Relaxed point defects in RbCuPdSe5 (P21/m)

Each is one defect in a periodic cell, named by the atoms that it adds and removes. Nearby atoms may have rearranged, and its site needn't be the most stable one. Unless it was free, the lattice is the bulk crystal's, which may come from another functional.

Cu in place of one Rb atom (Cu7Pd6Rb5Se30, charge -4), loosely relaxed in r2SCAN+rVV10:
48
Lattice="6.2611 7.274 0.0358 4.2549 0 8.8177 8.2674 -7.274 -8.7461" pbc="T T T"
Pd 14.458 -0.077 -8.563
Cu 11.858 -1.851 -7.787
Se 12.794 0.061 -6.792
Se 8.805 -1.891 -5.174
Cu 8.926 -4.236 -4.352
Se 11.026 -5.189 -4.117
Rb 5.694 -1.782 -3.871
Rb 11.932 -1.81 -3.853
Se 13.072 2.102 -3.764
Se 7.735 -3.765 -1.941
Se 14.161 -3.608 -1.771
Se 7.969 -0.092 -1.779
Se 14.052 -0.019 -1.763
Se 7.889 3.633 -1.807
Se 3.206 -1.855 -1.39
Se 11.584 -5.541 -1.286
Se 15.729 -1.786 -1.3
Se 9.65 -1.732 -1.296
Se 5.091 1.738 -1.233
Cu 9.161 -5.479 -1.058
Se 11.259 1.76 -1.078
Cu 8.91 1.792 -0.688
Pd 6.257 -0.08 0.011
Pd 6.245 3.537 0.037
Pd 12.512 -3.658 0.066
Pd 12.421 3.558 0.093
Pd 12.468 0.002 0.175
Cu 9.917 -1.79 1.028
Cu 9.807 5.356 0.988
Se 7.448 -1.903 1.216
Se 13.664 -1.825 1.319
Se 7.385 5.316 1.332
Se 2.968 1.74 1.375
Se 15.479 1.824 1.38
Se 9.173 1.791 1.694
Se 4.578 0.002 1.821
Se 10.872 -3.746 1.861
Se 4.583 3.492 1.856
Se 10.827 3.54 2.049
Se 10.861 0.083 2.098
Se 6.836 -1.886 3.54
Se 6.781 5.18 3.609
Rb 6.531 1.72 4.109
Rb 13.296 1.81 4.177
Rb 9.843 5.67 4.885
Se 9.845 1.84 5.256
Se 5.77 -0.069 7.058
Cu 6.949 1.787 7.875

Cu in place of one Rb atom (Cu7Pd6Rb5Se30, charge -1, atomic moments summing to 0.7 μB), loosely relaxed in r2SCAN+rVV10:
48
Lattice="6.2611 7.274 0.0358 4.2549 0 8.8177 8.2674 -7.274 -8.7461" pbc="T T T"
Cu 11.852 -1.859 -7.751
Se 12.962 0.013 -6.843
Se 8.791 -1.973 -5.166
Cu 7.537 -3.932 -4.712
Rb 11.936 -1.906 -3.887
Rb 5.579 -1.542 -3.815
Se 12.391 1.733 -3.784
Se 11.964 -5.504 -3.439
Se 7.897 -3.584 -1.843
Se 14.162 -3.609 -1.794
Se 14.091 -0.093 -1.827
Se 7.93 -0.044 -1.783
Se 7.917 3.662 -1.797
Se 3.241 -1.854 -1.336
Se 9.517 -1.806 -1.315
Se 15.737 -1.831 -1.265
Se 11.353 -5.521 -1.177
Se 5.084 1.794 -1.175
Se 11.445 1.801 -1.127
Cu 9.04 1.817 -0.85
Cu 15.165 1.773 -0.9
Pd 12.509 -3.716 0.046
Pd 6.26 -0.019 0.042
Pd 6.269 3.585 0.049
Pd 6.27 7.215 0.009
Pd 12.521 -0.03 0.122
Pd 12.546 3.609 0.123
Cu 9.859 -1.837 1.025
Cu 9.873 5.4 1.036
Se 13.662 -1.908 1.307
Se 7.435 -1.823 1.268
Se 7.424 5.397 1.251
Se 15.537 1.678 1.426
Se 2.982 1.765 1.46
Se 9.304 1.778 1.509
Se 10.853 -3.792 1.858
Se 4.622 0.042 1.9
Se 4.621 3.509 1.902
Se 10.905 0.026 1.991
Se 10.912 3.529 1.992
Se 6.807 -1.847 3.542
Se 6.766 5.397 3.5
Rb 6.851 1.793 3.992
Rb 13.257 1.832 4.114
Rb 9.875 5.496 4.91
Se 9.975 1.91 5.367
Se 5.899 -0.099 6.924
Cu 6.89 1.783 7.946

Cu in place of one Rb atom (Cu7Pd6Rb5Se30, charge -3, atomic moments summing to 0.7 μB), loosely relaxed in r2SCAN+rVV10:
48
Lattice="6.2611 7.274 0.0358 4.2549 0 8.8177 8.2674 -7.274 -8.7461" pbc="T T T"
Cu 11.877 -1.855 -7.835
Se 12.841 0.051 -6.855
Se 8.972 -1.843 -5.198
Cu 7.841 -3.8 -5.088
Rb 5.66 -1.611 -3.851
Rb 11.989 -1.957 -3.841
Se 12.797 2.127 -3.77
Se 11.848 -5.57 -3.46
Se 7.611 -3.776 -1.999
Se 14.285 -3.627 -1.893
Se 7.942 -0.07 -1.75
Se 14.033 -0.095 -1.842
Se 7.906 3.636 -1.729
Se 15.753 -1.755 -1.361
Se 3.233 -1.855 -1.324
Se 9.597 -1.745 -1.34
Se 11.29 -5.482 -1.165
Se 5.083 1.771 -1.15
Se 11.266 1.714 -1.029
Cu 15.088 1.8 -0.863
Cu 8.916 1.784 -0.648
Pd 12.62 -3.665 -0.055
Pd 6.25 -0.064 0.046
Pd 12.487 -0.049 0.146
Pd 18.742 -0.016 0.117
Pd 12.438 3.534 0.096
Pd 6.24 3.591 0.086
Cu 9.947 -1.766 0.978
Cu 9.854 5.377 1.043
Se 7.475 -1.901 1.188
Se 13.713 -1.868 1.224
Se 7.391 5.426 1.288
Se 15.234 1.485 1.461
Se 2.958 1.745 1.486
Se 10.949 -3.734 1.68
Se 9.259 1.776 1.715
Se 4.619 0.012 1.924
Se 4.571 3.524 1.908
Se 10.928 0.062 2.087
Se 10.877 3.536 2.077
Se 6.859 -1.865 3.502
Se 6.823 5.342 3.557
Rb 6.768 1.746 4.028
Rb 13.37 1.842 4.28
Rb 9.936 5.452 4.918
Se 9.916 1.878 5.368
Se 5.864 -0.092 6.963
Cu 6.883 1.783 7.974

Cu in place of one Pd atom (Cu7Pd5Rb6Se30, charge -1), relaxed in r2SCAN+rVV10:
48
Lattice="6.2611 7.274 0.0358 4.2549 0 8.8177 8.2674 -7.274 -8.7461" pbc="T T T"
Cu 14.054 -0.075 -8.393
Cu 11.839 -1.761 -7.78
Se 12.568 0.09 -6.533
Se 8.799 -1.847 -5.262
Rb 8.911 -5.472 -4.8
Rb 5.645 -1.828 -3.959
Rb 11.907 -1.959 -3.827
Se 11.98 1.742 -3.417
Se 12.083 -5.642 -3.343
Se 7.89 -0.086 -1.878
Se 7.891 -3.596 -1.84
Se 14.126 -0.088 -1.81
Se 7.945 3.708 -1.815
Se 14.14 -3.636 -1.75
Se 3.358 -1.888 -1.404
Se 9.488 -1.838 -1.356
Se 15.727 -1.835 -1.29
Se 5.139 1.842 -1.211
Se 11.357 1.799 -1.151
Se 11.385 -5.603 -1.07
Cu 8.964 -5.485 -0.939
Cu 8.918 1.783 -0.905
Pd 6.274 0.004 -0.001
Pd 6.263 3.686 -0.005
Pd 12.493 -3.717 0.098
Pd 12.506 -0.03 0.063
Pd 12.518 3.617 0.052
Cu 3.514 -1.773 0.968
Cu 9.857 -1.808 0.98
Se 7.414 -1.832 1.206
Se 7.346 5.577 1.177
Se 13.636 -1.87 1.274
Se 3.018 1.792 1.307
Se 9.291 1.809 1.425
Se 15.382 1.902 1.474
Se 4.59 3.581 1.827
Se 10.825 -3.725 1.923
Se 4.642 0.079 1.876
Se 10.894 0.068 1.939
Se 10.859 3.597 1.883
Se 6.791 -1.7 3.47
Se 6.75 5.518 3.484
Rb 6.881 1.93 3.896
Rb 13.106 1.862 4.044
Rb 9.911 5.409 4.9
Se 9.988 1.817 5.329
Se 6.17 -0.114 6.567
Cu 6.96 1.711 7.777

Cu in place of one Pd atom (Cu7Pd5Rb6Se30, charge -3), loosely relaxed in r2SCAN+rVV10:
48
Lattice="6.2611 7.274 0.0358 4.2549 0 8.8177 8.2674 -7.274 -8.7461" pbc="T T T"
Cu 11.766 -1.809 -7.644
Se 12.551 0.119 -6.482
Se 8.884 -1.757 -5.213
Rb 8.843 -5.398 -4.836
Rb 5.695 -1.822 -3.98
Rb 12.008 -2.019 -3.744
Se 11.935 -5.718 -3.448
Se 11.974 1.7 -3.434
Se 7.885 -0.049 -1.892
Se 7.876 -3.591 -1.831
Se 7.974 3.694 -1.81
Se 14.381 -0.148 -1.744
Se 14.059 -3.589 -1.575
Se 3.382 -1.885 -1.411
Se 9.485 -1.818 -1.388
Se 16.346 -1.48 -1.205
Se 5.097 1.852 -1.221
Se 11.373 -5.567 -1.125
Se 11.415 1.745 -1.148
Cu 8.992 -5.422 -0.95
Cu 8.97 1.781 -0.899
Pd 12.617 -0.079 0.049
Pd 6.261 0.009 -0.015
Pd 6.263 3.681 -0.015
Pd 12.286 -3.712 0.072
Pd 12.511 3.613 0.056
Cu 17.972 -0.316 0.193
Cu 9.878 -1.816 0.925
Cu 9.725 5.497 1.007
Se 7.279 5.633 1.125
Se 13.651 -1.964 1.247
Se 7.418 -1.819 1.194
Se 3.019 1.757 1.299
Se 9.29 1.763 1.442
Se 15.294 1.849 1.484
Se 4.595 3.543 1.827
Se 10.955 0.029 1.92
Se 4.645 0.056 1.872
Se 10.83 3.588 1.875
Se 10.68 -3.733 1.981
Se 6.777 5.597 3.447
Se 6.838 -1.693 3.48
Rb 6.797 2.022 4.01
Rb 13.088 1.843 4.057
Rb 9.955 5.38 4.829
Se 9.948 1.81 5.308
Se 6.16 -0.117 6.589
Cu 6.886 1.748 7.779

Cu in place of one Pd atom (Cu7Pd5Rb6Se30, charge -2, atomic moments summing to 0.7 μB), relaxed in r2SCAN+rVV10:
48
Lattice="6.2611 7.274 0.0358 4.2549 0 8.8177 8.2674 -7.274 -8.7461" pbc="T T T"
Cu 11.803 -1.778 -7.602
Se 12.595 0.139 -6.454
Se 8.846 -1.825 -5.242
Rb 8.874 -5.429 -4.807
Rb 5.668 -1.835 -3.978
Rb 11.972 -1.991 -3.755
Se 11.969 -5.694 -3.402
Se 11.98 1.682 -3.427
Se 7.88 -0.063 -1.885
Se 7.875 -3.587 -1.833
Se 7.95 3.686 -1.821
Se 14.144 -3.638 -1.707
Se 14.301 -0.114 -1.733
Se 3.363 -1.908 -1.413
Se 9.474 -1.822 -1.387
Se 16.162 -1.569 -1.158
Se 5.111 1.836 -1.216
Se 11.392 1.775 -1.151
Se 11.386 -5.549 -1.103
Cu 8.987 -5.421 -0.927
Cu 8.953 1.779 -0.907
Pd 6.264 0.006 -0.009
Pd 6.251 3.682 -0.019
Pd 12.477 -3.703 0.084
Pd 12.567 -0.041 0.069
Pd 12.505 3.623 0.052
Cu 17.919 -0.34 0.155
Cu 9.871 -1.805 0.932
Cu 9.712 5.498 1.004
Se 7.269 5.63 1.109
Se 7.413 -1.825 1.203
Se 13.677 -1.879 1.275
Se 3.013 1.769 1.306
Se 9.284 1.793 1.43
Se 15.385 1.913 1.494
Se 4.602 3.539 1.844
Se 10.81 -3.703 1.927
Se 4.629 0.057 1.866
Se 10.907 0.055 1.928
Se 10.828 3.604 1.875
Se 6.735 5.575 3.421
Se 6.811 -1.707 3.478
Rb 13.099 1.852 4.037
Rb 6.834 1.95 3.954
Rb 9.911 5.384 4.863
Se 9.968 1.81 5.321
Se 6.161 -0.138 6.592
Cu 6.924 1.717 7.772

Cu in place of one Se atom (Cu7Pd6Rb6Se29, charge +1), loosely relaxed in r2SCAN+rVV10:
48
Lattice="6.2611 7.274 0.0358 4.2549 0 8.8177 8.2674 -7.274 -8.7461" pbc="T T T"
Cu 11.913 -1.817 -7.899
Se 13.074 -0.001 -6.85
Se 8.854 -1.839 -5.395
Rb 9.009 -5.367 -4.767
Rb 5.662 -1.751 -4.077
Rb 11.932 -1.78 -3.95
Se 12.007 1.829 -3.486
Se 7.806 -3.502 -1.997
Se 14.105 -0.034 -1.961
Se 7.881 -0.062 -1.909
Se 7.93 3.712 -1.889
Se 14.153 -3.618 -1.849
Se 11.711 -5.505 -1.502
Se 3.32 -1.849 -1.459
Se 15.791 -1.767 -1.453
Se 9.467 -1.831 -1.446
Se 5.144 1.841 -1.223
Se 11.32 1.819 -1.226
Cu 8.884 1.806 -0.922
Cu 14.611 1.916 -0.68
Cu 16.436 0.403 -0.302
Pd 6.233 -3.631 -0.065
Pd 12.535 -3.657 -0.02
Pd 0.219 -0.004 -0.031
Pd 6.29 0.004 -0.026
Pd 12.515 0.008 -0.042
Pd 6.321 3.637 -0.011
Cu 3.708 -1.84 0.865
Cu 9.88 -1.839 0.884
Se 13.696 -1.834 1.149
Se 7.438 -1.841 1.152
Se 7.537 5.429 1.189
Se 3.083 1.803 1.355
Se 9.307 1.795 1.397
Se 15.529 1.842 1.479
Se 10.936 -3.712 1.828
Se 10.917 0.046 1.832
Se 4.657 3.577 1.828
Se 4.687 0.055 1.866
Se 10.935 3.537 1.889
Se 6.812 -1.868 3.414
Se 6.831 5.549 3.441
Rb 6.817 1.825 3.968
Rb 13.116 1.777 3.984
Rb 9.975 5.396 4.83
Se 9.967 1.845 5.318
Se 5.992 -0.065 6.876
Cu 6.974 1.826 7.844

Cu in place of one Se atom (Cu7Pd6Rb6Se29, charge -1), loosely relaxed in r2SCAN+rVV10:
48
Lattice="6.2611 7.274 0.0358 4.2549 0 8.8177 8.2674 -7.274 -8.7461" pbc="T T T"
Pd 8.259 -7.257 -8.725
Cu 11.905 -1.803 -7.798
Se 12.956 0.042 -6.78
Se 8.874 -1.813 -5.247
Rb 8.972 -5.488 -4.862
Rb 5.592 -1.451 -4.058
Rb 11.98 -1.792 -3.839
Se 11.977 -5.422 -3.318
Se 12.374 2.528 -3.244
Cu 7.659 -3.55 -1.933
Se 7.916 -0.189 -1.892
Se 7.889 3.694 -1.851
Se 14.174 -3.537 -1.76
Se 14.215 0.063 -1.832
Se 9.415 -2.074 -1.588
Se 3.257 -1.83 -1.377
Se 15.775 -1.752 -1.315
Se 5.133 1.764 -1.189
Se 11.332 1.788 -1.172
Se 11.3 -5.407 -1.056
Cu 8.878 1.765 -0.939
Cu 14.617 1.893 -0.412
Pd 6.287 -0.135 -0.045
Pd 12.55 0.009 0.01
Pd 6.276 3.603 0.026
Pd 12.544 -3.614 0.108
Pd 12.522 3.387 0.257
Cu 9.935 -1.923 0.73
Cu 9.923 5.367 0.972
Se 7.469 -1.995 1.127
Se 7.437 5.443 1.226
Se 13.714 -1.777 1.282
Se 3.085 1.744 1.393
Se 9.196 1.7 1.403
Se 15.59 1.834 1.665
Se 10.854 -0.009 1.783
Se 4.721 -0.016 1.886
Se 4.63 3.546 1.873
Se 10.942 -3.67 1.995
Se 10.647 3.489 2.159
Se 6.782 -1.864 3.411
Se 6.838 5.431 3.505
Rb 6.832 1.828 4.001
Rb 13.15 1.838 4.056
Rb 9.933 5.526 4.909
Se 9.958 1.995 5.351
Se 5.88 -0.068 6.971
Cu 6.943 1.827 7.877

Cu in place of one Se atom (Cu7Pd6Rb6Se29, charge -3), loosely relaxed in r2SCAN+rVV10:
48
Lattice="6.2611 7.274 0.0358 4.2549 0 8.8177 8.2674 -7.274 -8.7461" pbc="T T T"
Cu 11.893 -1.842 -7.812
Se 12.876 0.115 -7.018
Se 8.841 -1.641 -5.065
Rb 8.62 -5.466 -5.029
Rb 5.678 -1.864 -3.931
Rb 11.959 -1.75 -3.872
Se 11.924 1.842 -3.389
Se 11.256 -5.327 -3.294
Se 7.822 -0.034 -1.851
Se 7.925 -3.607 -1.799
Se 13.931 -3.601 -1.786
Se 7.892 3.683 -1.79
Se 14.248 -0.015 -1.691
Cu 9.631 -5.424 -1.526
Se 3.332 -1.953 -1.403
Se 9.444 -1.788 -1.379
Cu 12.301 -5.483 -1.285
Se 15.803 -1.773 -1.305
Se 4.971 1.816 -1.2
Se 11.356 1.815 -1.104
Cu 8.881 1.789 -0.811
Pd 6.194 0.019 0.022
Pd 6.278 -3.633 0.053
Pd 6.235 3.542 0.078
Pd 12.581 0.083 0.156
Pd 12.684 -3.478 0.264
Pd 6.531 7.157 0.254
Cu 9.895 -1.772 0.917
Se 15.611 1.788 0.919
Cu 9.862 5.402 0.957
Se 7.417 -1.782 1.242
Se 2.923 1.804 1.426
Se 7.47 5.223 1.415
Se 13.763 -1.634 1.468
Se 9.259 1.827 1.51
Se 10.786 -3.73 1.778
Se 4.55 0.053 1.879
Se 4.584 3.549 1.931
Se 10.885 0.057 1.988
Se 10.904 3.56 1.969
Se 6.826 -1.823 3.532
Se 6.838 5.209 3.706
Rb 13.168 1.854 3.915
Rb 6.611 1.76 4.135
Rb 9.9 5.56 4.949
Se 9.866 1.806 5.337
Se 5.691 -0.008 6.954
Cu 6.683 1.841 7.999

Cu in place of one Se atom (Cu7Pd6Rb6Se29, charge -2, atomic moments summing to 0.8 μB), loosely relaxed in r2SCAN+rVV10:
48
Lattice="6.2611 7.274 0.0358 4.2549 0 8.8177 8.2674 -7.274 -8.7461" pbc="T T T"
Cu 11.865 -1.872 -7.824
Se 12.848 0.092 -7.061
Se 8.834 -1.756 -5.163
Rb 8.576 -5.579 -5.026
Rb 5.671 -1.819 -3.944
Rb 11.958 -1.697 -3.878
Se 11.903 1.88 -3.376
Se 11.21 -5.136 -3.291
Se 7.855 -3.582 -1.817
Se 14.039 -3.582 -1.827
Se 7.82 -0.035 -1.835
Se 7.886 3.684 -1.77
Se 14.236 0.021 -1.714
Cu 9.568 -5.333 -1.559
Cu 12.253 -5.584 -1.39
Se 3.311 -1.935 -1.352
Se 9.425 -1.798 -1.389
Se 15.739 -1.788 -1.328
Se 5.002 1.839 -1.159
Se 11.341 1.81 -1.093
Cu 8.871 1.788 -0.796
Pd 6.203 0.031 0.046
Pd 12.576 0.049 0.126
Pd 6.244 3.582 0.105
Pd 12.504 3.637 0.1
Pd 0.316 0.012 0.235
Pd 12.759 -3.727 0.271
Cu 9.856 -1.796 0.929
Se 15.646 1.83 0.89
Cu 9.863 5.401 1.016
Se 7.408 -1.797 1.243
Se 13.714 -1.738 1.381
Se 7.459 5.298 1.416
Se 2.945 1.801 1.466
Se 9.261 1.799 1.524
Se 10.817 -3.729 1.801
Se 4.579 0.052 1.911
Se 10.89 0.036 1.961
Se 10.894 3.543 2
Se 4.591 3.562 1.957
Se 6.825 -1.856 3.531
Se 6.851 5.27 3.702
Rb 13.152 1.806 3.923
Rb 6.658 1.767 4.115
Rb 9.934 5.594 4.96
Se 9.882 1.851 5.378
Se 5.833 -0.034 6.988
Cu 6.71 1.864 8.033

Pd in place of one Rb atom (Cu6Pd7Rb5Se30, charge +1), relaxed in r2SCAN+rVV10:
48
Lattice="6.2611 7.274 0.0358 4.2549 0 8.8177 8.2674 -7.274 -8.7461" pbc="T T T"
Cu 11.924 -1.85 -7.83
Se 12.917 0.08 -6.893
Se 8.853 -2.502 -5.376
Pd 10.235 -4.462 -4.863
Rb 5.658 -1.831 -3.979
Rb 11.932 -1.647 -3.866
Se 11.946 -5.627 -3.581
Se 12.096 1.834 -3.37
Se 7.85 -3.572 -1.909
Se 14.186 -3.577 -1.907
Se 14.124 -0.059 -1.805
Se 7.884 3.708 -1.766
Se 7.774 -0.065 -1.748
Se 3.257 -1.82 -1.352
Se 9.426 -1.792 -1.358
Se 11.339 -5.503 -1.278
Se 15.741 -1.8 -1.334
Se 11.363 1.771 -1.138
Cu 8.907 -5.424 -0.953
Se 5.005 1.867 -0.971
Cu 8.913 1.798 -0.863
Pd 12.55 -3.702 -0.074
Pd 12.513 -0.079 0.078
Pd 12.518 3.612 0.055
Pd 6.237 3.7 0.1
Pd 6.189 0.022 0.16
Cu 9.877 -1.866 0.961
Cu 3.61 -1.787 0.986
Se 13.742 -1.932 1.217
Se 7.406 -1.839 1.241
Se 7.426 5.503 1.252
Se 15.523 1.761 1.404
Se 9.309 1.806 1.467
Se 2.905 1.903 1.685
Se 10.929 -3.776 1.816
Se 10.875 0.021 1.926
Se 10.9 3.567 1.927
Se 4.694 3.633 2.034
Se 4.562 0.066 2.059
Se 6.766 -1.851 3.504
Se 6.742 5.413 3.478
Rb 6.907 1.746 3.97
Rb 13.112 1.854 4.108
Rb 9.878 5.398 4.921
Se 9.852 1.85 5.572
Se 5.951 -0.048 6.982
Cu 6.802 1.897 8.086
Pd 10.502 7.264 8.797

Pd in place of one Rb atom (Cu6Pd7Rb5Se30, charge -1), loosely relaxed in r2SCAN+rVV10:
48
Lattice="6.2611 7.274 0.0358 4.2549 0 8.8177 8.2674 -7.274 -8.7461" pbc="T T T"
Cu 11.947 -1.821 -7.797
Se 13.004 0.041 -6.802
Se 8.865 -1.679 -5.369
Rb 5.769 -1.828 -3.937
Rb 11.947 -1.843 -3.894
Se 12.138 1.832 -3.617
Pd 8.313 -5.424 -3.472
Se 11.055 -5.433 -3.524
Se 7.855 3.696 -1.903
Se 8.062 -3.568 -1.791
Se 14.189 -3.614 -1.821
Se 7.945 -0.052 -1.834
Se 14.312 -0.053 -1.813
Se 3.179 -1.799 -1.497
Se 15.889 -1.976 -1.317
Se 9.648 -1.667 -1.288
Se 11.483 1.856 -1.293
Se 5.075 1.775 -1.192
Se 11.262 -5.448 -1.139
Cu 9.054 1.868 -1.032
Cu 15.11 1.804 -0.579
Pd 6.304 -3.627 -0.027
Pd 12.523 -3.61 -0.008
Pd 6.282 -0.018 0.007
Pd 12.586 0.048 -0.014
Pd 6.259 3.604 -0.014
Cu 3.598 -1.815 0.823
Cu 9.951 -1.819 1.054
Se 7.492 -1.814 1.223
Se 13.746 -1.799 1.185
Se 7.415 5.425 1.179
Se 9.313 1.811 1.33
Se 2.999 1.793 1.472
Se 15.659 1.825 1.681
Se 4.622 0.031 1.844
Se 10.969 0.121 1.93
Se 4.666 3.518 1.9
Se 10.863 3.596 1.852
Se 11.042 -3.688 1.969
Se 6.809 5.341 3.438
Se 6.863 -1.851 3.502
Rb 6.777 1.736 3.976
Rb 13.11 1.877 4.024
Rb 9.894 5.525 4.802
Se 9.919 1.806 5.342
Se 5.829 -0.036 6.905
Cu 6.868 1.781 7.967
Pd 10.467 7.232 8.784

Pd in place of one Rb atom (Cu6Pd7Rb5Se30, charge -3), loosely relaxed in r2SCAN+rVV10:
48
Lattice="6.2611 7.274 0.0358 4.2549 0 8.8177 8.2674 -7.274 -8.7461" pbc="T T T"
Cu 11.976 -1.717 -7.704
Se 13.051 0.17 -6.786
Se 8.843 -1.725 -5.263
Se 15.101 -0.668 -5.097
Rb 5.701 -1.852 -3.989
Pd 9.185 -5.867 -3.867
Rb 12.002 -1.927 -3.912
Se 13.011 1.575 -3.645
Se 11.648 -5.527 -3.547
Se 7.793 -3.608 -1.948
Se 7.914 3.684 -1.911
Se 7.857 -0.057 -1.843
Se 13.947 -0.002 -1.792
Se 14.283 -3.536 -1.728
Se 3.288 -1.853 -1.443
Se 9.482 -1.776 -1.375
Se 5.045 1.75 -1.25
Se 15.914 -1.832 -1.223
Se 11.206 1.806 -1.186
Se 11.415 -5.471 -1.141
Cu 9.026 -5.446 -1.069
Cu 8.857 1.826 -0.807
Pd 6.303 3.54 -0.079
Pd 12.556 -3.592 0.045
Pd 6.2 -0.059 -0.016
Pd 12.415 3.622 -0.016
Pd 12.379 0.054 0.108
Cu 9.9 -1.777 0.93
Cu 9.697 5.418 0.983
Se 7.397 -1.876 1.179
Se 13.706 -1.733 1.264
Se 7.312 5.334 1.273
Se 15.46 1.91 1.366
Se 3.006 1.818 1.51
Se 9.138 1.855 1.558
Se 4.57 0.004 1.845
Se 4.708 3.553 1.837
Se 10.868 -3.694 1.865
Se 10.811 3.567 1.911
Se 10.756 0.106 2.047
Se 6.817 -1.899 3.483
Rb 6.68 1.702 4.035
Rb 13.231 1.796 4.06
Rb 9.828 5.424 4.854
Se 9.847 1.78 5.256
Se 5.925 -0.095 6.953
Cu 6.89 1.789 7.986
Pd 10.51 7.165 8.794

Pd in place of one Rb atom (Cu6Pd7Rb5Se30, charge -2, atomic moments summing to 0.7 μB), relaxed in r2SCAN+rVV10:
48
Lattice="6.2611 7.274 0.0358 4.2549 0 8.8177 8.2674 -7.274 -8.7461" pbc="T T T"
Cu 11.969 -1.814 -7.784
Se 12.991 0.049 -6.755
Se 8.863 -1.573 -5.339
Se 10.702 -5.402 -3.862
Rb 5.788 -1.865 -3.912
Rb 11.941 -1.903 -3.888
Se 12.012 1.809 -3.585
Pd 8.165 -5.415 -3.512
Se 7.859 3.702 -1.913
Se 8.081 -3.609 -1.755
Se 14.214 -3.595 -1.79
Se 7.972 -0.066 -1.839
Se 14.312 -0.011 -1.775
Se 3.176 -1.788 -1.501
Se 11.497 -5.461 -1.275
Se 15.92 -1.945 -1.309
Se 9.685 -1.667 -1.28
Se 5.087 1.754 -1.214
Se 11.446 1.858 -1.237
Cu 9.01 1.871 -0.988
Cu 9.099 -5.467 -0.718
Pd 6.297 -3.621 -0.012
Pd 12.557 -3.591 0.042
Pd 6.302 -0.033 -0.002
Pd 12.57 0.043 0.005
Pd 6.273 3.575 -0.016
Pd 6.206 7.201 0.05
Cu 3.586 -1.826 0.823
Cu 9.982 -1.818 1.056
Se 7.514 -1.82 1.233
Se 13.771 -1.762 1.223
Se 7.42 5.373 1.218
Se 3.012 1.781 1.438
Se 9.267 1.816 1.378
Se 15.667 1.832 1.63
Se 4.627 0.022 1.821
Se 4.677 3.499 1.893
Se 10.845 3.59 1.864
Se 11.048 -3.699 1.975
Se 10.959 0.129 1.969
Se 6.881 -1.836 3.519
Se 6.813 5.247 3.482
Rb 6.754 1.719 4.01
Rb 13.096 1.918 3.989
Rb 9.88 5.616 4.799
Se 9.92 1.788 5.31
Se 5.781 -0.009 6.949
Cu 6.91 1.788 7.949

Pd in place of one Rb atom (Cu6Pd7Rb5Se30, charge -4, atomic moments summing to 0.8 μB), loosely relaxed in r2SCAN+rVV10:
48
Lattice="6.2611 7.274 0.0358 4.2549 0 8.8177 8.2674 -7.274 -8.7461" pbc="T T T"
Cu 12.011 -1.699 -7.664
Se 13.074 0.197 -6.754
Se 8.887 -1.678 -5.168
Se 15.146 -0.568 -5.093
Rb 5.707 -1.859 -3.998
Pd 9.158 -5.775 -3.852
Rb 12.064 -1.923 -3.915
Se 11.596 -5.557 -3.637
Se 12.982 1.666 -3.614
Se 7.758 -3.666 -1.99
Se 7.945 3.662 -1.967
Se 7.879 -0.077 -1.85
Se 14.3 -3.52 -1.712
Se 13.978 -0.004 -1.734
Se 3.28 -1.852 -1.454
Se 9.525 -1.776 -1.383
Se 5.029 1.706 -1.297
Se 11.512 -5.442 -1.16
Se 15.911 -1.762 -1.193
Cu 9.126 -5.429 -1.102
Se 11.169 1.786 -1.143
Cu 8.807 1.816 -0.757
Pd 6.326 3.472 -0.142
Pd 6.203 -0.072 -0.033
Pd 12.398 3.604 -0.018
Pd 6.236 7.134 -0.01
Pd 12.557 -3.539 0.093
Pd 12.394 0.06 0.152
Cu 9.901 -1.778 0.926
Cu 9.64 5.39 0.984
Se 7.403 -1.885 1.164
Se 15.422 1.915 1.34
Se 7.266 5.251 1.267
Se 13.742 -1.679 1.352
Se 2.994 1.797 1.485
Se 9.122 1.846 1.597
Se 4.541 -0.023 1.81
Se 4.755 3.547 1.791
Se 10.837 -3.695 1.871
Se 10.796 3.573 1.923
Se 10.755 0.102 2.06
Se 6.821 -1.906 3.478
Rb 6.627 1.666 4.033
Rb 13.236 1.806 4.037
Rb 9.808 5.401 4.848
Se 9.811 1.749 5.197
Se 5.892 -0.105 6.95
Cu 6.87 1.777 7.97

Pd in place of one Rb atom (Cu6Pd7Rb5Se30, charge +2, atomic moments summing to 0.8 μB), relaxed in r2SCAN+rVV10:
48
Lattice="6.2611 7.274 0.0358 4.2549 0 8.8177 8.2674 -7.274 -8.7461" pbc="T T T"
Cu 11.823 -1.882 -7.909
Se 12.751 0.083 -7.028
Pd 9.671 -5.397 -5.365
Se 9.084 -2.963 -5.336
Se 15.46 -0.535 -5.174
Rb 5.7 -1.857 -3.967
Rb 11.968 -1.72 -3.964
Se 11.595 -5.453 -3.653
Se 12.051 1.786 -3.286
Se 7.792 -3.573 -1.855
Se 14.106 -3.627 -1.905
Se 7.875 -0.057 -1.814
Se 14.009 -0.109 -1.761
Se 7.918 3.739 -1.615
Se 9.445 -1.844 -1.379
Se 15.653 -1.847 -1.401
Se 11.212 -5.534 -1.315
Se 3.282 -1.785 -1.307
Se 11.351 1.742 -1.052
Cu 15.098 1.799 -0.966
Se 5.153 1.928 -1.015
Cu 8.913 1.786 -0.762
Pd 12.444 -3.774 -0.087
Pd 12.465 -7.237 -0.044
Pd 6.284 0.021 0.08
Pd 12.465 3.624 0.095
Pd 12.485 -0.11 0.185
Pd 6.264 3.783 0.225
Cu 9.872 -1.859 0.959
Cu 3.634 -1.764 1.011
Se 7.42 -1.841 1.212
Se 13.644 -2.098 1.266
Se 15.359 1.778 1.37
Se 7.453 5.755 1.374
Se 3.029 1.802 1.464
Se 9.308 1.76 1.568
Se 10.814 -3.844 1.788
Se 10.877 -0.022 2.033
Se 4.732 0.059 2.014
Se 4.567 3.617 1.975
Se 10.859 3.56 1.987
Se 6.769 -1.718 3.468
Rb 6.843 1.808 4.026
Rb 13.122 1.958 4.136
Rb 9.988 5.411 5.015
Se 9.934 1.893 5.524
Se 5.964 -0.021 6.979
Cu 6.949 1.888 7.931
